Relaxed structures: In0.1875Ga0.8125As0.5625P0.4375/AlAs on GaAs(001)

Each layer is strained to the substrate's lattice, and an alloy is one quasirandom cell.

A superlattice of the two layers (Al24As37Ga20In4P11), relaxed in r2SCAN:
96
Lattice="7.9917 0 0 0 7.9917 0 0 0 33.9078" pbc="T T T"
Ga 0.005 3.989 0.71
Ga 3.989 4 0.665
Ga 3.949 7.978 0.743
In 0.05 0.006 0.75
As 2.027 3.994 2.119
As 5.966 3.989 2.101
As 5.899 -0.001 2.198
P 2.101 7.983 2.222
Ga 2.083 1.973 3.535
Ga 5.964 5.967 3.55
Ga 5.919 2.017 3.562
Ga 2.043 6.006 3.551
P 7.984 5.926 4.807
As 0.009 2.06 4.865
P 4.018 5.996 4.916
P 3.996 1.983 4.961
Ga 4.007 4.01 6.22
Ga 7.978 4.067 6.253
Ga 4.017 7.96 6.312
In 7.969 7.921 6.359
As 2.021 4.102 7.605
As 5.963 4.012 7.692
P 2.114 7.877 7.71
P 5.879 7.978 7.8
In 2.033 1.987 9.09
Ga 5.94 1.978 9.107
Ga 2.092 6.001 9.13
Ga 5.907 6.016 9.147
As 0.01 5.935 10.448
As 7.896 2.068 10.541
P 3.992 5.998 10.577
As 4.074 1.991 10.673
Ga 7.973 4.027 11.971
Ga 4.009 4.069 11.97
Ga 3.978 7.918 12.018
In 0.033 7.971 12.049
As 2.004 4.016 13.377
As 5.986 4.042 13.417
P 2.112 7.971 13.477
As 5.896 7.958 13.511
Ga 2.074 1.975 14.772
Ga 5.927 2.022 14.819
Ga 2.02 6.015 14.835
Ga 5.984 5.979 14.914
As 0.016 1.994 16.146
P 3.987 2.017 16.197
P 0.023 6.005 16.184
P 3.981 5.98 16.218
Al 3.993 0.004 17.506
Al 0.017 4.036 17.523
Al 3.983 3.997 17.533
Al 0.007 7.96 17.535
As 5.998 4.002 18.932
As 2.007 7.99 18.945
As 5.989 7.988 18.935
As 1.998 4.001 18.96
Al 1.997 1.997 20.366
Al 5.997 2.001 20.353
Al 2.004 5.998 20.374
Al 5.99 5.994 20.362
As 4 2 21.782
As 7.989 1.998 21.784
As 4 5.995 21.794
As 7.99 5.996 21.783
Al 3.997 0.004 23.209
Al 7.99 0.002 23.206
Al 3.997 3.995 23.211
Al 7.991 3.997 23.206
As 1.995 0.002 24.628
As 5.996 0.002 24.629
As 1.996 3.996 24.631
As 5.995 3.996 24.632
Al 1.994 1.997 26.053
Al 5.996 1.997 26.051
Al 1.995 5.996 26.052
Al 5.996 5.997 26.05
As 3.996 1.99 27.467
As 7.989 1.998 27.479
As 3.996 6.002 27.466
As 7.989 5.994 27.48
Al 3.995 -0.001 28.902
Al 7.989 0.001 28.903
Al 3.999 3.997 28.871
Al 7.986 3.995 28.903
As 1.995 0.001 30.326
As 5.993 0.001 30.331
As 2.016 3.995 30.293
As 5.972 3.994 30.316
Al 2.015 2.013 31.732
Al 2.006 5.978 31.727
Al 5.98 5.988 31.745
Al 5.971 2.002 31.752
As 0.008 2.081 33.108
As 0.006 5.909 33.118
As 3.982 1.976 33.191
As 3.983 6.01 33.175
